Relaxed structures from a DFT study of these cases:
- N on Si's site with added H near the interface of HfO2/SiO2 on Si0.75Ge0.25(001) strained to Si
- N on Si's site near the interface of HfO2/SiO2 on Si0.75Ge0.25(001) strained to Si

They can include metastable forms and reference structures, such as a clean host or a free molecule. Learned potentials proposed many of the starting structures, and made any amorphous part.

A periodic cell (Ge22H4Hf33NO130Si99, charge +1), relaxed in HSE06:
289
Lattice="10.8885 0 0 0 10.8885 0 1.0626 -0.3853 38.1647" pbc="T T T"
O 2.844 2.755 0.149
O 8.312 8.136 0.195
Si 9.481 9.263 0.231
Si 4.051 3.847 0.259
Si 1.998 7.057 0.311
Si 4.063 9.393 0.315
Si 1.594 1.738 0.355
Si 7.204 6.98 0.427
Si 7.492 1.797 0.524
Si 9.126 3.562 0.528
Si 0.244 8.128 1.536
Ge 2.821 0.053 1.584
Si 8.512 0.045 1.663
Si 5.673 2.766 1.665
Si 3.069 5.502 1.66
Ge 5.58 8.174 1.657
Ge 0.057 2.744 1.79
Ge 8.292 5.385 1.77
Si 4.281 1.363 2.987
Ge 1.548 4.208 3.014
Si 9.802 6.783 2.995
Si 1.514 9.515 3.008
Ge 7.01 9.611 2.993
Si 4.331 6.799 3.138
Si 9.759 1.288 3.205
Si 6.914 4.093 3.183
Si 5.602 0.024 4.411
Ge 2.908 2.732 4.391
Si 2.911 8.192 4.399
Ge 8.388 8.155 4.372
Si 8.351 2.712 4.464
Si 0.194 5.495 4.461
Si 0.249 10.84 4.501
Si 5.645 5.48 4.556
Si 6.963 1.365 5.768
Si 4.247 4.101 5.802
Si 9.744 4.09 5.827
Si 1.56 6.845 5.771
Si 4.279 9.525 5.818
Si 9.727 9.518 5.793
Si 1.562 1.363 5.851
Si 7.034 6.845 5.874
Ge 8.335 0.003 7.149
Si 2.954 0.033 7.191
Ge 5.598 2.713 7.158
Si 11.087 2.726 7.242
Ge 2.897 5.472 7.176
Si 8.409 5.474 7.197
Ge 11.057 8.14 7.173
Si 5.649 8.189 7.252
Ge 6.983 4.12 8.548
Si 4.285 1.365 8.601
Si 9.668 1.362 8.578
Si 1.581 4.105 8.606
Si 4.295 6.765 8.603
Si 9.725 6.804 8.615
Ge 1.547 9.555 8.55
Si 7.004 9.584 8.624
Si 11.001 -0.009 9.906
Si 8.353 8.191 9.947
Si 5.667 0.093 10.011
Ge 8.269 2.706 10.021
Si 3 2.771 9.971
Si 5.628 5.399 10.017
Si 11.1 5.444 9.955
Ge 2.946 8.162 9.96
Si 1.525 1.388 11.099
Si 9.687 4.114 11.263
Si 1.594 6.759 11.326
Si 6.965 6.835 11.268
Si 4.361 9.553 11.276
Si 9.65 9.573 11.35
Si 4.46 3.939 11.54
Si 6.815 1.514 11.595
Ge 2.986 0.159 12.45
Ge 11.038 2.654 12.512
Ge 8.248 5.41 12.637
Si 11.089 8.17 12.64
N 5.638 2.713 12.719
Ge 5.676 8.194 12.737
Si 3.02 5.48 12.764
Si 8.281 0.012 12.854
Si 4.437 1.562 13.812
Si 1.662 9.601 13.809
Si 6.75 3.886 13.911
Ge 1.48 4.092 13.886
Si 9.677 6.841 13.997
Si 9.803 1.311 14.061
Si 4.228 6.959 14.198
Ge 7.012 9.491 14.37
Si 2.728 2.592 15.13
Si 0.64 0.201 15.236
Si 8.556 2.873 15.21
Si 10.749 5.181 15.171
Si 3.282 8.877 15.313
Si 5.077 10.591 15.255
Si 5.759 5.652 15.365
O 1.848 1.274 15.508
O 9.529 4.14 15.596
Si 8.198 7.723 15.59
O 7.122 6.493 15.68
H 0.578 5.72 16.336
O 3.092 3.284 16.537
H 5.279 0.213 16.64
O 8.052 2.168 16.582
O 11.26 10.364 16.676
O 5.131 5.337 16.825
O 2.515 8.753 16.779
O 8.811 7.95 17.09
Si 1.284 9.409 17.646
Si 7.846 2.682 18.113
Si 2.588 3.352 18.081
O 6.458 3.509 18.056
O 1.067 3.955 18.162
O 10.059 5.89 18.177
O 11.187 8.264 18.214
Si 5.31 4.619 18.264
Si 9.778 7.474 18.327
O 9.236 3.438 18.511
O 2.649 1.868 18.681
O 3.815 4.192 18.752
Si 10.505 4.445 18.78
O 1.931 10.244 18.86
O 7.492 1.463 19.079
O 5.934 5.558 19.419
Si 2.054 0.755 19.682
O 9.046 7.764 19.76
O 0.558 1.276 20.049
O 6.667 10.065 20.117
Si 7.536 0.533 20.395
O 10.712 4.622 20.351
O 9.13 0.246 20.596
Si 6.385 5.183 20.941
O 2.937 0.595 21.009
Si 10.386 1.023 21.219
O 7.826 4.52 21.197
Si 9.207 7.984 21.368
Hf 5.999 8.795 21.457
O 5.278 4.165 21.576
O 6.388 6.656 21.634
O 7.068 1.207 21.774
O 3.25 5.761 21.821
O 10.373 8.935 21.758
Hf 9.706 4.448 21.986
O 4.155 8.226 22.012
O 10.021 2.4 22.062
O 9.313 6.56 22.19
O 7.863 8.555 22.181
O 2.86 3.149 22.324
Si 3.891 4.373 22.349
O 1.563 7.703 22.305
O 11.043 0.27 22.492
Si 3.024 7.191 22.523
O 5.416 10.26 22.731
Hf 3.141 1.04 22.934
O 11.278 4.801 23.295
Hf 0.706 9.231 23.287
O 2.602 9.96 23.43
Hf 7.582 6.637 23.474
Hf 6.583 0.851 23.676
O 4.894 1.937 23.727
O 1.587 1.821 23.87
O 3.845 4.606 24.001
O 6.475 5.014 23.976
Hf 10.44 1.54 24.115
O 8.857 4.861 24.084
O 8.407 1.981 24.157
O 3.359 7.219 24.194
O 5.887 7.613 24.184
Hf 1.848 3.832 24.33
Hf 4.447 9.201 24.288
O 11.465 7.824 24.816
Hf 10.429 6.027 24.885
O 8.734 7.432 24.93
O 10.65 10.609 24.894
O 6.225 10.159 25.047
Hf 5.047 5.921 25.145
O 3.714 0.33 25.221
Hf 7.498 3.607 25.173
O 11.008 3.066 25.414
O 1.381 5.483 25.605
O 6.576 1.68 25.679
Hf 4.54 2.187 25.867
O 2.716 3.007 26.044
O 5.586 4.01 26.082
Hf 2.16 7.314 26.169
O 3.713 8.774 26.182
O 6.702 6.269 26.483
O 3.758 6.026 26.664
O 8.616 9.761 26.674
O 9.791 5.992 26.76
Hf 6.835 -0.249 26.911
Hf 8.309 7.576 26.937
O 1.464 0.772 27.02
O 1.287 9.118 27.032
Hf 10.534 10.425 26.95
O 7.987 3.751 27.067
Hf 3.024 10.468 27.073
O 9.936 1.454 27.201
Hf 0.942 2.71 27.318
O 4.695 0.896 27.505
O 6.515 8.822 27.723
Hf 6.515 4.918 28.055
O 1.942 6.893 28.223
O 9.982 7.926 28.177
O 7.264 1.137 28.337
O 10.39 3.911 28.361
Hf 8.876 2.494 28.54
O 2.249 3.777 28.48
O 4.916 3.676 28.624
Hf 3.383 5.464 28.651
O 8.031 6.171 28.701
Hf 9.963 5.855 28.905
O 5.222 6.395 29.004
O 2.778 9.71 29.034
O 10.628 10.322 29.03
Hf 0.837 8.505 29.137
Hf 5.6 1.878 29.363
O 0.925 1.864 29.525
O 7.302 3.461 29.57
Hf 5.778 8.332 29.554
O 5.407 10.48 29.808
O 3.737 1.504 30.063
O 11.067 6.934 30.275
O 9.267 1.86 30.428
Hf 2.361 2.966 30.365
O 2.898 5.102 30.536
O 7.386 8.215 30.544
Hf 10.897 0.479 30.744
Hf 3.614 10.361 30.684
O 9.55 4.635 30.926
O 0.91 9.352 31.046
O 4.423 8.479 31.063
O 5.864 2.486 31.412
Hf 7.934 3.231 31.56
O 1.954 0.841 31.768
O 1.075 3.682 31.832
Si 10.593 4.487 32.138
Si 7.723 8.406 32.109
O 3.523 3.386 32.225
O 7.084 4.911 32.261
Hf 11.169 7.859 32.305
O 9.891 0.091 32.444
O 2.409 7.21 32.428
O 9.181 7.844 32.369
O 7.477 9.949 32.497
Hf 2.528 5.183 32.619
Si 4.839 2.594 32.68
O 7.83 1.705 32.809
O 11.251 5.807 32.779
O 6.52 7.584 32.925
O 3.224 9.836 32.868
Si 8.425 0.244 33.096
O 4.256 1.12 33.055
O 4.744 5.948 33.112
Hf 4.068 7.949 33.127
Si 2.751 0.469 33.156
O 9.794 3.577 33.255
Si 6.391 5.936 33.26
O 5.43 3.303 34.027
O 11.196 8.698 34.111
O 1.93 0.779 34.476
O 2.45 5.194 34.585
O 8.282 0.06 34.723
O 7.196 5.839 34.679
Si 9.996 3.421 34.908
O 3.434 7.601 34.99
O 11.52 2.873 35.269
O 9.275 7.447 35.437
O 3.496 2.515 35.527
O 8.812 2.487 35.452
Si 5.119 2.773 35.55
O 9.638 4.893 35.459
Si 10.771 8.119 35.542
Si 1.964 1.941 35.611
Si 8.495 6.045 35.637
Si 2.458 6.44 35.605
Si 7.819 1.229 35.73
O 6.208 1.553 35.677
O 11.844 6.971 35.909
O 5.449 3.747 36.824
O 10.818 9.182 36.807
O 1.873 1.24 37.072
O 2.861 5.865 37.082
O 7.876 5.977 37.14
O 8.112 0.773 37.247
H 5.779 9.587 37.28
H 10.683 3.618 37.378
O 4.001 7.922 38.019

A periodic cell (Ge22H4Hf33NO130Si99, net moment 1 μB), relaxed in HSE06:
289
Lattice="10.8885 0 0 0 10.8885 0 1.0626 -0.3853 38.1647" pbc="T T T"
O 2.816 2.787 0.117
Si 4.024 3.876 0.249
O 8.288 8.159 0.163
Si 9.458 9.285 0.224
Si 1.976 7.084 0.315
Si 4.04 9.416 0.312
Si 1.576 1.762 0.353
Si 7.184 7.003 0.422
Si 7.47 1.82 0.527
Si 9.105 3.584 0.527
Si 0.219 8.157 1.529
Ge 2.803 0.081 1.581
Si 5.643 2.8 1.645
Si 8.492 0.066 1.661
Si 3.045 5.528 1.658
Ge 5.561 8.199 1.652
Ge 10.928 2.768 1.786
Ge 8.272 5.412 1.765
Si 4.259 1.407 2.976
Ge 1.525 4.236 3.014
Si 9.777 6.814 2.988
Si 1.486 9.548 3
Ge 6.989 9.635 2.994
Si 4.305 6.828 3.135
Si 9.737 1.312 3.201
Si 6.878 4.124 3.167
Si 5.587 0.075 4.392
Si 8.308 2.735 4.442
Ge 2.884 2.762 4.394
Si 2.885 8.23 4.389
Ge 8.368 8.181 4.378
Si 0.227 -0.021 4.504
Si 0.165 5.526 4.452
Si 5.618 5.51 4.553
Si 6.951 1.388 5.78
Si 4.23 4.126 5.806
Si 9.684 4.121 5.791
Si 1.533 6.878 5.757
Si 9.707 9.544 5.802
Si 4.252 9.597 5.782
Si 1.534 1.398 5.856
Si 7.002 6.876 5.875
Ge 8.327 0.025 7.177
Si 2.944 0.08 7.198
Ge 5.585 2.736 7.167
Si 11.001 2.752 7.198
Ge 2.869 5.508 7.159
Si 8.369 5.487 7.198
Ge 11.04 8.167 7.179
Si 5.63 8.289 7.201
Si 1.479 4.134 8.52
Si 4.271 6.887 8.507
Ge 1.529 9.6 8.546
Si 4.28 1.4 8.631
Si 9.642 1.396 8.619
Ge 6.964 4.126 8.58
Si 9.685 6.826 8.604
Si 6.976 9.623 8.655
Si 11.013 0.027 9.935
Si 2.883 2.828 9.859
Si 5.587 5.543 9.885
Si 11.055 5.463 9.936
Ge 2.927 8.204 9.949
Si 8.33 8.198 9.963
Si 5.681 0.144 10.085
Ge 8.216 2.687 10.1
Si 1.576 1.398 11.135
Si 4.164 4.272 11.199
Si 9.692 4.102 11.266
Si 1.523 6.823 11.294
Si 6.961 6.804 11.279
Si 4.368 9.554 11.283
Si 9.673 9.557 11.354
Si 6.883 1.434 11.794
Ge 3.075 0.187 12.511
Ge 11.061 2.652 12.524
Ge 8.222 5.329 12.662
Si 2.928 5.575 12.69
Ge 5.681 8.173 12.739
Si 11.076 8.179 12.654
Si 8.366 -0.071 12.89
N 6.021 2.31 13.153
Si 1.723 9.571 13.809
Ge 1.581 4.048 13.865
Si 4.635 1.447 13.955
Si 6.853 3.709 14.019
Si 9.711 6.755 13.99
Si 9.865 1.28 14.083
Si 4.251 6.879 14.172
Ge 7.048 9.416 14.389
Si 2.857 2.539 15.115
Si 0.719 0.184 15.231
Si 10.879 5.149 15.181
Si 8.695 2.87 15.286
Si 5.795 5.531 15.335
Si 3.313 8.772 15.327
Si 5.101 10.439 15.36
O 1.924 1.257 15.509
Si 8.219 7.629 15.572
O 9.726 4.082 15.716
O 7.143 6.399 15.667
H 0.704 5.779 16.308
O 3.123 3.273 16.536
O 8.203 2.117 16.652
O 11.323 10.359 16.684
H 5.322 -0.039 16.777
O 5.145 5.302 16.817
O 2.514 8.66 16.791
O 8.81 7.877 17.091
Si 1.311 9.37 17.64
O 6.53 3.503 18.032
Si 7.909 2.665 18.142
Si 2.635 3.315 18.074
O 1.119 3.927 18.201
Si 5.351 4.583 18.242
O 10.113 5.864 18.19
O 11.178 8.265 18.234
Si 9.791 7.441 18.319
O 9.28 3.421 18.61
O 2.681 1.825 18.672
O 3.873 4.128 18.765
Si 10.56 4.428 18.801
O 1.971 10.193 18.869
O 7.499 1.47 19.123
O 5.96 5.523 19.416
Si 2.082 0.714 19.665
O 9.056 7.721 19.765
O 0.586 1.238 20.043
O 6.686 10.049 20.129
Si 7.558 0.515 20.408
O 10.767 4.634 20.377
O 9.151 0.22 20.604
Si 6.394 5.159 20.937
O 2.955 0.573 21.009
Si 10.412 0.999 21.209
O 7.837 4.508 21.222
Si 9.219 7.956 21.364
Hf 6.011 8.771 21.45
O 5.289 4.143 21.585
O 6.386 6.631 21.636
O 7.096 1.177 21.796
O 3.262 5.744 21.826
O 10.372 8.916 21.77
Hf 9.726 4.43 21.975
O 4.165 8.211 22.031
O 10.042 2.377 22.056
O 9.332 6.54 22.205
O 7.869 8.522 22.179
O 2.865 3.133 22.326
Si 3.901 4.353 22.349
O 1.572 7.686 22.308
O 11.07 0.253 22.49
Si 3.032 7.172 22.527
O 5.435 10.233 22.734
Hf 3.145 1.023 22.925
O 11.284 4.782 23.304
Hf 0.714 9.215 23.285
O 2.611 9.943 23.434
Hf 7.589 6.609 23.466
Hf 6.591 0.827 23.683
O 4.901 1.914 23.725
O 1.597 1.807 23.876
O 3.853 4.584 24.004
O 6.48 4.991 23.984
Hf 10.449 1.526 24.105
O 8.863 4.843 24.095
O 8.417 1.965 24.165
O 3.362 7.196 24.2
O 5.893 7.588 24.188
Hf 1.854 3.815 24.333
Hf 4.456 9.177 24.282
O 11.47 7.81 24.817
Hf 10.432 6.013 24.883
O 8.731 7.415 24.929
O 10.651 10.597 24.892
Hf 5.051 5.903 25.147
O 6.225 10.138 25.056
O 3.717 0.317 25.227
Hf 7.508 3.59 25.174
O 11.013 3.046 25.416
O 1.383 5.468 25.61
O 6.581 1.662 25.684
Hf 4.543 2.172 25.861
O 2.721 2.993 26.05
O 5.592 3.993 26.09
Hf 2.163 7.3 26.17
O 3.714 8.759 26.18
O 6.7 6.26 26.489
O 3.762 6.011 26.666
O 8.616 9.751 26.675
O 9.792 5.983 26.759
Hf 6.836 -0.257 26.915
Hf 8.309 7.564 26.933
Hf 10.535 10.414 26.948
O 1.464 0.759 27.02
O 1.288 9.107 27.031
O 7.991 3.742 27.07
Hf 3.027 10.456 27.068
O 9.935 1.442 27.207
Hf 0.943 2.697 27.319
O 4.696 0.889 27.507
O 6.511 8.815 27.726
Hf 6.515 4.908 28.056
O 1.945 6.885 28.224
O 9.983 7.919 28.174
O 7.264 1.129 28.343
O 10.391 3.902 28.36
Hf 8.878 2.486 28.542
O 2.246 3.769 28.481
O 4.913 3.674 28.631
Hf 3.385 5.453 28.654
O 8.032 6.163 28.701
Hf 9.964 5.847 28.904
O 5.222 6.389 29.008
O 2.778 9.703 29.033
O 10.627 10.314 29.029
Hf 0.838 8.498 29.136
Hf 5.597 1.871 29.364
O 0.921 1.856 29.523
O 7.301 3.454 29.57
Hf 5.771 8.327 29.554
O 5.405 10.479 29.813
O 3.732 1.501 30.06
O 11.067 6.928 30.272
O 9.268 1.857 30.43
Hf 2.354 2.961 30.367
O 2.892 5.096 30.537
O 7.381 8.214 30.54
Hf 10.892 0.472 30.745
Hf 3.609 10.359 30.685
O 9.546 4.636 30.917
O 0.907 9.348 31.045
O 4.416 8.477 31.061
O 5.855 2.487 31.409
Hf 7.93 3.231 31.561
O 1.947 0.838 31.764
O 1.065 3.677 31.83
Si 10.585 4.486 32.133
Si 7.717 8.401 32.106
O 3.512 3.381 32.224
O 7.075 4.912 32.251
Hf 11.164 7.857 32.307
O 9.883 0.089 32.444
O 2.401 7.207 32.425
O 9.175 7.836 32.359
O 7.473 9.942 32.498
Hf 2.52 5.18 32.623
Si 4.831 2.592 32.678
O 7.819 1.698 32.797
O 11.245 5.804 32.776
O 6.511 7.581 32.918
O 3.216 9.835 32.865
O 4.251 1.115 33.046
Si 8.417 0.241 33.098
O 4.734 5.946 33.107
Hf 4.059 7.947 33.127
Si 2.744 0.468 33.155
O 9.774 3.581 33.244
Si 6.382 5.932 33.256
O 5.423 3.307 34.019
O 11.182 8.708 34.101
O 1.918 0.781 34.469
O 2.443 5.202 34.584
O 8.266 0.066 34.722
O 7.186 5.838 34.67
Si 9.981 3.428 34.903
O 3.422 7.606 34.983
O 11.505 2.878 35.248
O 8.792 2.495 35.434
O 9.625 4.902 35.446
O 9.26 7.455 35.417
O 3.481 2.522 35.502
Si 5.104 2.784 35.547
Si 10.753 8.131 35.536
Si 1.95 1.947 35.605
Si 8.483 6.054 35.635
Si 2.443 6.449 35.608
Si 7.802 1.238 35.731
O 6.192 1.562 35.671
O 11.827 6.98 35.889
O 5.428 3.77 36.806
O 10.802 9.197 36.792
O 1.856 1.253 37.062
O 2.841 5.885 37.083
O 7.86 5.991 37.131
O 8.101 0.79 37.243
H 5.752 9.608 37.272
H 10.652 3.627 37.367
O 3.979 7.945 38.005

A periodic cell (Ge22H4Hf33NO130Si99, charge -1), relaxed in HSE06:
289
Lattice="10.8885 0 0 0 10.8885 0 1.0626 -0.3853 38.1647" pbc="T T T"
O 2.804 2.798 0.091
O 8.277 8.167 0.138
Si 4.011 3.888 0.25
Si 9.445 9.296 0.226
Si 1.964 7.097 0.321
Si 4.027 9.426 0.315
Si 1.567 1.773 0.355
Si 7.173 7.015 0.423
Si 7.458 1.831 0.533
Si 9.092 3.594 0.528
Si 0.206 8.17 1.532
Ge 2.792 0.093 1.583
Si 5.629 2.813 1.644
Si 8.478 0.075 1.663
Si 3.032 5.539 1.66
Ge 5.55 8.21 1.653
Ge 10.919 2.781 1.785
Ge 8.262 5.425 1.764
Si 4.247 1.423 2.979
Ge 1.514 4.247 3.021
Si 9.764 6.827 2.993
Si 1.474 9.561 3.004
Ge 6.977 9.646 3
Si 4.293 6.839 3.138
Si 9.726 1.324 3.2
Si 6.864 4.136 3.167
Si 5.575 0.09 4.396
Si 8.296 2.747 4.442
Ge 2.876 2.776 4.403
Si 2.874 8.244 4.393
Ge 8.356 8.192 4.385
Si 0.216 -0.006 4.508
Si 0.151 5.54 4.457
Si 5.605 5.52 4.557
Si 6.941 1.401 5.787
Si 4.221 4.138 5.82
Si 9.669 4.132 5.796
Si 1.524 6.889 5.761
Si 4.241 9.615 5.786
Si 9.696 9.557 5.807
Si 1.522 1.412 5.863
Si 6.987 6.887 5.88
Ge 8.318 0.038 7.185
Si 2.938 0.103 7.206
Ge 5.58 2.747 7.182
Si 10.992 2.77 7.205
Ge 2.855 5.523 7.169
Si 8.349 5.494 7.203
Ge 11.031 8.18 7.184
Si 5.613 8.301 7.204
Si 1.478 4.135 8.535
Si 4.27 6.894 8.516
Ge 1.521 9.619 8.548
Si 9.632 1.415 8.627
Ge 6.936 4.159 8.603
Si 9.669 6.837 8.602
Si 4.255 1.432 8.652
Si 6.96 9.636 8.659
Si 11.015 0.051 9.942
Si 2.926 2.915 9.901
Si 5.499 5.512 9.919
Si 11.046 5.478 9.93
Ge 2.914 8.215 9.945
Si 8.313 8.204 9.965
Si 5.671 0.165 10.089
Ge 8.194 2.699 10.106
Si 1.603 1.431 11.113
Si 9.69 4.105 11.262
Si 1.527 6.82 11.295
Si 6.932 6.787 11.251
Si 4.365 9.559 11.28
Si 9.672 9.56 11.348
Si 4.372 4.08 11.365
Si 6.877 1.437 11.809
Ge 3.083 0.204 12.51
Ge 11.073 2.657 12.516
Ge 8.204 5.326 12.648
Si 2.98 5.53 12.588
Si 11.076 8.178 12.64
Ge 5.675 8.161 12.729
Si 8.362 -0.068 12.881
N 6.104 2.222 13.262
Ge 1.612 4.067 13.832
Si 1.727 9.573 13.796
Si 4.654 1.427 13.983
Si 6.862 3.7 14.026
Si 9.708 6.748 13.973
Si 9.867 1.282 14.067
Si 4.229 6.845 14.134
Ge 7.046 9.411 14.373
Si 2.862 2.539 15.093
Si 0.723 0.189 15.212
Si 10.9 5.149 15.155
Si 8.715 2.883 15.275
Si 5.796 5.526 15.308
Si 3.311 8.742 15.304
Si 5.096 10.405 15.365
O 1.914 1.272 15.515
Si 8.215 7.627 15.549
O 9.763 4.076 15.729
O 7.134 6.405 15.673
H 0.712 5.794 16.286
O 3.123 3.278 16.524
O 8.222 2.13 16.653
O 11.325 10.365 16.674
H 5.315 -0.097 16.792
O 5.149 5.295 16.804
O 2.506 8.642 16.78
O 8.804 7.879 17.082
Si 1.312 9.368 17.616
Si 7.919 2.672 18.132
Si 2.639 3.319 18.054
O 6.535 3.504 18.056
O 1.124 3.93 18.206
Si 5.35 4.585 18.224
O 10.116 5.873 18.194
O 11.172 8.279 18.238
Si 9.788 7.45 18.299
O 9.281 3.429 18.629
O 2.681 1.832 18.669
O 3.875 4.127 18.76
Si 10.565 4.436 18.788
O 1.975 10.189 18.856
O 7.519 1.47 19.117
O 5.949 5.53 19.409
Si 2.079 0.711 19.64
O 9.055 7.725 19.76
O 0.581 1.233 20.03
O 6.684 10.055 20.126
Si 7.558 0.521 20.399
O 10.77 4.643 20.372
O 9.145 0.214 20.623
Si 6.383 5.16 20.923
O 2.944 0.575 20.998
Si 10.415 0.999 21.2
O 7.828 4.517 21.228
Si 9.214 7.955 21.354
Hf 6.007 8.769 21.43
O 5.282 4.144 21.582
O 6.37 6.63 21.633
O 7.086 1.187 21.787
O 3.255 5.749 21.822
O 10.356 8.92 21.786
Hf 9.724 4.434 21.954
O 4.162 8.217 22.041
O 10.043 2.378 22.05
O 9.33 6.541 22.204
O 7.858 8.515 22.169
O 2.852 3.14 22.319
Si 3.893 4.356 22.34
O 1.567 7.693 22.305
O 11.083 0.26 22.483
Si 3.026 7.176 22.525
O 5.442 10.227 22.724
Hf 3.13 1.028 22.904
O 11.275 4.784 23.3
Hf 0.71 9.222 23.282
O 2.61 9.95 23.431
Hf 7.58 6.603 23.452
Hf 6.583 0.83 23.667
O 4.889 1.909 23.713
O 1.593 1.813 23.875
O 3.846 4.584 23.998
O 6.47 4.988 23.981
Hf 10.444 1.533 24.092
O 8.855 4.846 24.095
O 8.412 1.967 24.159
O 3.353 7.195 24.198
O 5.886 7.584 24.189
Hf 1.847 3.82 24.326
Hf 4.454 9.176 24.27
O 11.462 7.817 24.814
Hf 10.422 6.019 24.872
O 8.72 7.417 24.92
O 10.643 10.604 24.886
O 6.219 10.141 25.048
Hf 5.044 5.903 25.142
O 3.711 0.32 25.23
Hf 7.502 3.592 25.168
O 11.006 3.047 25.411
O 1.373 5.473 25.604
O 6.571 1.666 25.672
Hf 4.533 2.173 25.849
O 2.714 2.999 26.047
O 5.585 3.995 26.089
Hf 2.156 7.304 26.164
O 3.706 8.762 26.173
O 6.691 6.265 26.487
O 3.753 6.013 26.662
O 8.61 9.756 26.668
O 9.784 5.991 26.751
Hf 6.829 -0.249 26.905
Hf 8.302 7.567 26.923
Hf 10.529 10.42 26.942
O 1.458 0.763 27.016
O 1.282 9.113 27.026
O 7.983 3.747 27.065
Hf 3.022 10.459 27.061
O 9.928 1.446 27.205
Hf 0.937 2.701 27.314
O 4.69 0.898 27.503
O 6.499 8.827 27.72
Hf 6.508 4.912 28.051
O 1.94 6.892 28.219
O 9.976 7.926 28.166
O 7.256 1.137 28.335
O 10.385 3.909 28.353
Hf 8.871 2.493 28.537
O 2.238 3.777 28.476
O 4.905 3.686 28.632
Hf 3.38 5.459 28.651
O 8.026 6.169 28.695
Hf 9.958 5.854 28.897
O 5.215 6.398 29.003
O 2.773 9.71 29.031
O 10.619 10.32 29.023
Hf 0.83 8.504 29.132
Hf 5.589 1.878 29.359
O 0.914 1.863 29.517
Hf 5.761 8.337 29.548
O 7.295 3.46 29.564
O 5.399 10.493 29.812
O 3.722 1.51 30.052
O 11.06 6.933 30.263
O 9.262 1.865 30.423
Hf 2.345 2.969 30.363
O 2.883 5.104 30.532
O 7.371 8.223 30.532
Hf 10.884 0.479 30.74
Hf 3.602 10.369 30.683
O 9.539 4.644 30.908
O 0.895 9.354 31.04
O 4.409 8.488 31.055
O 5.845 2.498 31.402
Hf 7.922 3.24 31.558
O 1.938 0.845 31.757
O 1.055 3.683 31.824
Si 10.575 4.493 32.127
Si 7.709 8.407 32.099
O 3.502 3.388 32.218
O 7.065 4.922 32.241
O 9.167 7.839 32.345
Hf 11.156 7.866 32.309
O 9.873 0.097 32.437
O 2.392 7.214 32.417
O 7.467 9.948 32.491
Hf 2.511 5.187 32.623
Si 4.822 2.6 32.675
O 7.808 1.702 32.782
O 11.236 5.811 32.768
O 6.502 7.588 32.909
O 3.204 9.842 32.857
O 4.242 1.119 33.029
Si 8.407 0.248 33.095
O 4.725 5.955 33.099
Hf 4.049 7.954 33.126
Si 2.734 0.476 33.15
O 9.76 3.59 33.234
Si 6.373 5.939 33.251
O 5.414 3.314 34.012
O 11.165 8.722 34.093
O 1.907 0.789 34.461
O 2.438 5.214 34.579
O 8.253 0.077 34.716
O 7.177 5.845 34.662
Si 9.97 3.437 34.9
O 3.411 7.615 34.974
O 11.495 2.886 35.23
O 8.777 2.505 35.416
O 9.614 4.913 35.432
O 9.247 7.465 35.4
O 3.47 2.532 35.481
Si 5.093 2.794 35.546
Si 10.739 8.144 35.534
Si 1.94 1.955 35.602
Si 8.472 6.065 35.635
Si 2.432 6.46 35.609
Si 7.79 1.247 35.732
O 6.18 1.57 35.659
O 11.812 6.987 35.865
O 5.417 3.783 36.797
O 10.793 9.207 36.785
O 1.846 1.262 37.055
O 2.825 5.9 37.08
O 7.848 6.002 37.125
O 8.094 0.803 37.238
H 5.735 9.617 37.269
H 10.626 3.625 37.357
O 3.969 7.954 37.995
